Relaxed point defects in Bi2GeS4 (R-3m)

Each is one defect in a periodic cell, named by the atoms that it adds and removes. Nearby atoms may have rearranged, and its site needn't be the most stable one. Unless it was free, the lattice is the bulk crystal's, which may come from another functional.

Pb in place of one Bi atom (Bi13Ge7PbS28, charge +1), relaxed in r2SCAN+rVV10:
49
Lattice="-9.8986 3.429 0 -1.9797 10.287 0 0 -4.572 -12.516" pbc="T T T"
Ge -7.975 2.37 -12.484
Ge -2.057 5.617 -12.5
Ge -6.011 5.618 -12.431
S -9.666 3.296 -11.061
S -5.922 3.441 -11.088
S -2.039 3.634 -11.117
S -4.102 -0.025 -11.008
S -7.853 6.799 -10.977
S -8.042 0.155 -10.8
S -3.965 6.632 -10.801
Pb -1.785 1.237 -9.54
Bi -5.9 1.069 -9.057
Bi -9.765 1.196 -9.092
Bi -3.928 4.671 -9.088
Bi -9.921 7.957 -9.103
Bi -6.005 8.077 -9.116
Bi -7.865 4.62 -9.02
S -9.838 5.732 -7.655
S -7.873 2.279 -7.558
S -1.936 5.713 -7.634
S -5.884 5.789 -7.592
S -8 9.106 -7.636
S -2.565 -0.441 -7.46
S -3.59 1.369 -7.421
S -1.963 3.338 -4.947
S -9.922 3.432 -4.91
S -5.942 3.408 -4.932
S -7.897 6.79 -4.914
S -4.01 6.946 -4.933
S -9.91 10.334 -4.922
S -4.073 -0.073 -4.694
Bi -7.898 4.573 -3.473
Bi -3.952 4.589 -3.506
Bi -9.908 7.99 -3.498
Bi -1.988 8.021 -3.474
Bi -6.002 1.17 -3.364
Bi -1.967 1.158 -3.402
Bi -5.945 7.951 -3.358
S -5.817 5.591 -1.552
S -9.973 5.832 -1.594
S -3.95 2.413 -1.521
S -1.922 5.62 -1.532
S -3.973 9.094 -1.492
S -7.978 9.195 -1.467
S -9.983 12.5 -1.462
Ge -1.87 3.556 -0.246
Ge -5.681 3.521 -0.085
Ge -9.808 10.424 -0.109
Ge -4.065 6.957 -0.036

Pb in place of one Bi atom (Bi31Ge16PbS64, charge -1), loosely relaxed in r2SCAN+rVV10:
112
Lattice="7.9189 -4.572 -12.516 0 9.144 -12.516 7.9189 4.572 12.516" pbc="T T T"
S 7.912 4.57 -20.157
S 7.933 2.304 -17.38
S 5.953 5.719 -17.381
S 9.897 5.727 -17.378
Bi 7.928 -0.003 -15.915
Bi 5.952 3.433 -15.9
Bi 9.91 3.432 -15.898
Bi 3.964 6.86 -15.917
Bi 7.927 6.86 -15.898
Bi 11.889 6.861 -15.914
S 7.916 -2.283 -14.019
S 5.95 1.131 -14.018
S 9.863 1.151 -14.008
S 3.979 4.608 -14.003
S 7.914 4.583 -13.982
S 11.893 4.604 -14.015
S 1.975 8.017 -14.019
S 5.911 8.012 -14.015
S 9.915 7.982 -14.005
S 13.864 8.014 -14.018
Ge 5.936 -1.111 -12.527
Ge 9.9 -1.127 -12.512
Ge 7.962 2.306 -12.497
Ge 1.986 5.714 -12.507
Ge 5.923 5.673 -12.503
Ge 13.836 5.698 -12.529
Ge 9.87 5.758 -12.499
Ge 3.986 9.138 -12.529
Ge 4.044 2.329 -12.438
Ge 11.805 2.337 -12.435
Ge 7.91 9.051 -12.432
S 7.923 -0.002 -10.994
S 5.871 3.404 -11.05
S 9.953 3.381 -11.046
S 3.958 6.852 -10.99
S 7.941 6.933 -11.046
S 11.881 6.857 -10.99
Bi 7.914 -2.286 -9.125
Bi 5.951 1.144 -9.053
Bi 9.866 1.145 -9.057
Bi 3.958 4.596 -9.056
Bi 11.86 4.597 -9.056
Bi 1.965 8.011 -9.125
Bi 5.916 7.987 -9.053
Bi 13.853 8.009 -9.123
Pb 7.911 4.577 -8.999
Bi 9.903 7.985 -9.05
S 5.919 -1.16 -7.634
S 9.903 -1.171 -7.633
S 7.906 2.177 -7.551
S 3.945 2.275 -7.606
S 11.876 2.278 -7.607
S 1.945 5.714 -7.632
S 13.869 5.706 -7.634
S 7.91 9.142 -7.602
S 3.947 9.159 -7.631
S 11.89 9.163 -7.631
S 5.836 5.767 -7.549
S 9.988 5.767 -7.542
S 3.964 0.003 -4.888
S 7.924 -0.014 -4.866
S 11.887 0.004 -4.888
S 1.981 3.44 -4.892
S 5.908 3.426 -4.892
S 9.939 3.411 -4.893
S 13.871 3.439 -4.888
S 3.946 6.886 -4.865
S 7.938 6.913 -4.892
S 11.908 6.878 -4.865
S 5.945 10.308 -4.888
S 9.911 10.306 -4.891
Bi 1.991 1.15 -3.427
Bi 13.863 1.147 -3.425
Bi 5.945 1.154 -3.402
Bi 9.906 1.162 -3.409
Bi 3.984 4.567 -3.41
Bi 7.931 4.574 -3.372
Bi 11.882 4.568 -3.398
Bi 5.959 8.004 -3.4
Bi 9.895 7.996 -3.41
Bi 7.929 11.429 -3.425
S 7.916 2.35 -1.562
S 5.983 5.701 -1.559
S 9.849 5.698 -1.564
S 3.948 2.29 -1.504
S 11.887 2.29 -1.503
S 7.915 9.162 -1.501
Ge 11.874 0.002 0.009
Ge 5.946 3.436 -0.018
Ge 9.896 3.429 -0.012
Ge 7.921 6.853 -0.019
S 1.977 1.149 1.515
S 5.948 1.138 1.493
S 9.903 1.143 1.496
S 13.859 1.131 1.512
S 3.964 4.57 1.497
S 7.92 4.563 1.507
S 11.88 4.574 1.493
S 5.936 7.993 1.493
S 9.9 7.998 1.493
S 7.934 11.428 1.516
Bi 3.957 2.29 3.394
Bi 7.912 2.279 3.402
Bi 11.868 2.29 3.39
Bi 5.922 5.723 3.4
Bi 9.897 5.725 3.401
Bi 7.911 9.139 3.392
S 5.939 3.428 4.876
S 9.889 3.428 4.873
S 7.912 6.845 4.876
S 7.925 4.582 7.613
Ge 7.921 4.574 12.494

One Ge vacancy (Bi18Ge8S36), relaxed in r2SCAN+D4:
62
Lattice="11.9215 0 0 -17.8823 -10.3244 0 -1.9869 -1.1472 -12.5977" pbc="T T T"
Ge -3.855 -4.309 -12.578
Ge 6.262 -1.184 -12.578
Ge -13.901 -8.026 -12.314
S -17.813 -10.284 -11.137
S -9.98 -10.295 -11.134
S -7.974 -7.025 -11.064
S -1.984 -3.496 -11.134
S 1.851 -3.393 -11.064
S -5.796 -3.346 -11.117
S -13.915 -10.171 -11.008
S -12.049 -6.957 -11.013
S -3.845 -6.965 -11.008
Bi -9.935 -5.736 -9.314
Bi -5.959 -5.745 -9.293
Bi 3.966 -2.288 -9.293
Bi -15.854 -9.154 -9.189
Bi -11.937 -9.161 -9.192
Bi -1.981 -5.757 -9.192
Bi -7.954 -9.153 -9.123
Bi -3.973 -2.294 -9.102
Bi 0.018 -2.312 -9.123
S -7.946 -4.588 -7.881
S -13.888 -8.018 -7.699
S -9.889 -7.965 -7.749
S -6.012 -7.928 -7.747
S -4.065 -4.582 -7.743
S 0.079 -4.582 -7.749
S 2.05 -1.243 -7.747
S 5.921 -1.229 -7.743
S -1.995 -1.152 -7.63
S -17.875 -10.32 -4.968
S -13.868 -10.242 -4.854
S -9.998 -10.229 -4.85
S -3.883 -6.889 -4.854
S -5.982 -3.454 -4.898
S -1.936 -3.544 -4.85
S -8.027 -6.889 -4.849
S 1.942 -3.507 -4.849
S -11.923 -6.884 -4.716
Bi -15.897 -9.178 -3.496
Bi -7.966 -9.16 -3.474
Bi 0.006 -2.319 -3.474
Bi -5.967 -5.714 -3.406
Bi -4.015 -2.318 -3.409
Bi 3.99 -2.31 -3.406
Bi -11.914 -9.183 -3.305
Bi -9.934 -5.736 -3.283
Bi -1.988 -5.726 -3.305
S -7.82 -4.515 -1.585
S -4.103 -4.506 -1.59
S 5.967 -1.3 -1.59
S -14.073 -8.125 -1.481
S -9.799 -8.078 -1.534
S -5.964 -7.976 -1.464
S 0.026 -4.447 -1.534
S -2.057 -1.187 -1.461
S 2.032 -1.177 -1.464
Ge -5.968 -3.446 -0.284
Ge -14.21 -10.287 -0.02
Ge -7.789 -7.157 0
Ge -4.092 -7.163 -0.02
Ge 1.829 -3.167 0

One Bi vacancy (Bi17Ge9S36, net moment 1 μB), relaxed in r2SCAN+D4:
62
Lattice="11.9215 0 0 -17.8823 -10.3244 0 -1.9869 -1.1472 -12.5977" pbc="T T T"
Ge -11.976 -11.432 -12.422
Ge -3.966 -4.655 -12.422
Ge -7.809 -4.509 -12.432
Ge -2.524 -1.457 -11.921
S -18.528 -10.697 -11.459
S -7.955 -6.657 -11.297
S 2.179 -3.56 -11.297
S -6.062 -3.5 -11.208
S -13.689 -10.44 -11.056
S -11.735 -6.775 -11.134
S -3.964 -6.635 -11.056
S -10.105 -10.525 -11.009
S -2.246 -3.489 -11.009
Bi -15.969 -9.22 -9.384
Bi -8.036 -9.308 -9.153
Bi -0.158 -2.305 -9.153
Bi -12.01 -9.335 -9.065
Bi -2.168 -5.733 -9.065
Bi -9.953 -5.746 -9.047
Bi -5.882 -5.655 -9.048
Bi 4.083 -2.267 -9.048
S -5.925 -8.135 -7.889
S 1.914 -1.063 -7.889
S -14.159 -8.175 -7.844
S -1.937 -1.119 -7.763
S -9.92 -8.043 -7.682
S -0.004 -4.569 -7.682
S -3.977 -4.675 -7.645
S -7.91 -4.567 -7.597
S 5.884 -1.107 -7.645
S -13.926 -10.281 -4.888
S -11.973 -6.913 -4.936
S -7.901 -6.92 -4.936
S -3.945 -6.92 -4.888
S 1.978 -3.383 -4.936
S -5.652 -3.263 -4.946
S -17.83 -10.294 -4.799
S -9.794 -10.3 -4.845
S -1.896 -3.332 -4.845
Bi -9.923 -5.729 -3.502
Bi -5.878 -5.721 -3.517
Bi -3.877 -2.238 -3.478
Bi 4.028 -2.23 -3.517
Bi -11.923 -9.14 -3.43
Bi -7.879 -9.081 -3.401
Bi -1.956 -5.756 -3.43
Bi 0.117 -2.283 -3.401
Bi -15.865 -9.16 -3.334
S -5.874 -7.762 -1.658
S 2.262 -1.206 -1.658
S -13.748 -7.937 -1.616
S -10.014 -7.916 -1.575
S 0.059 -4.714 -1.575
S -4.066 -4.671 -1.515
S -8.043 -4.644 -1.546
S 5.844 -1.186 -1.515
S -1.441 -0.832 -1.273
Ge -11.881 -6.86 -0.275
Ge -4.249 -6.703 -0.17
Ge 3.992 -0.328 -0.17
Ge -8.016 -6.624 -0.03
Ge 2.177 -3.63 -0.03

One Ge vacancy (Bi18Ge8S36), relaxed in r2SCAN+rVV10:
62
Lattice="11.8783 0 0 -17.8174 -10.2869 0 -1.9797 -1.143 -12.5157" pbc="T T T"
Ge -13.862 -8.003 -12.277
S -9.95 -10.254 -11.06
S -17.748 -10.247 -11.051
S -1.977 -3.49 -11.06
S -13.864 -10.164 -10.965
S -7.919 -6.998 -11.016
S -11.984 -6.919 -10.971
S -3.857 -6.925 -10.965
S -5.817 -3.358 -11.024
S 1.859 -3.359 -11.016
Bi -9.9 -5.716 -9.229
Bi -5.931 -5.717 -9.205
Bi 3.962 -2.278 -9.205
Bi -15.809 -9.128 -9.113
Bi -11.893 -9.13 -9.132
Bi -7.917 -9.134 -9.072
Bi -1.975 -5.735 -9.132
Bi -3.959 -2.286 -9.071
Bi 0.009 -2.289 -9.072
S -7.923 -4.574 -7.778
S -9.858 -7.933 -7.678
S -5.985 -7.928 -7.661
S -4.03 -4.56 -7.667
S 0.079 -4.571 -7.678
S 2.019 -1.219 -7.661
S 5.914 -1.21 -7.667
S -13.838 -7.99 -7.626
S -1.986 -1.147 -7.569
S -17.811 -10.283 -4.947
S -9.938 -10.21 -4.855
S -1.933 -3.502 -4.855
S -5.959 -3.44 -4.89
S -13.833 -10.22 -4.849
S -7.998 -6.859 -4.838
S -3.889 -6.87 -4.849
S 1.939 -3.497 -4.838
S -11.875 -6.856 -4.738
Bi -15.838 -9.144 -3.445
Bi -7.928 -9.141 -3.443
Bi -5.944 -5.695 -3.384
Bi -3.988 -2.302 -3.403
Bi -0.002 -2.296 -3.443
Bi 3.974 -2.3 -3.384
Bi -11.881 -9.152 -3.31
Bi -9.897 -5.714 -3.287
Bi -1.988 -5.713 -3.31
S -4.062 -4.505 -1.551
S 5.945 -1.265 -1.551
S -13.98 -8.072 -1.492
S -9.778 -8.071 -1.5
S -5.942 -7.94 -1.456
S -7.813 -4.511 -1.545
S 0 -4.432 -1.5
S -2.049 -1.183 -1.464
S 2.031 -1.176 -1.456
Ge -5.935 -3.427 -0.239
Ge -14.112 -10.276 -0.001
Ge -7.784 -7.091 0
Ge -4.077 -7.084 -0.001
Ge -1.862 -3.203 0.001
Ge 1.845 -3.196 0
Ge 8.173 -0.011 0.001
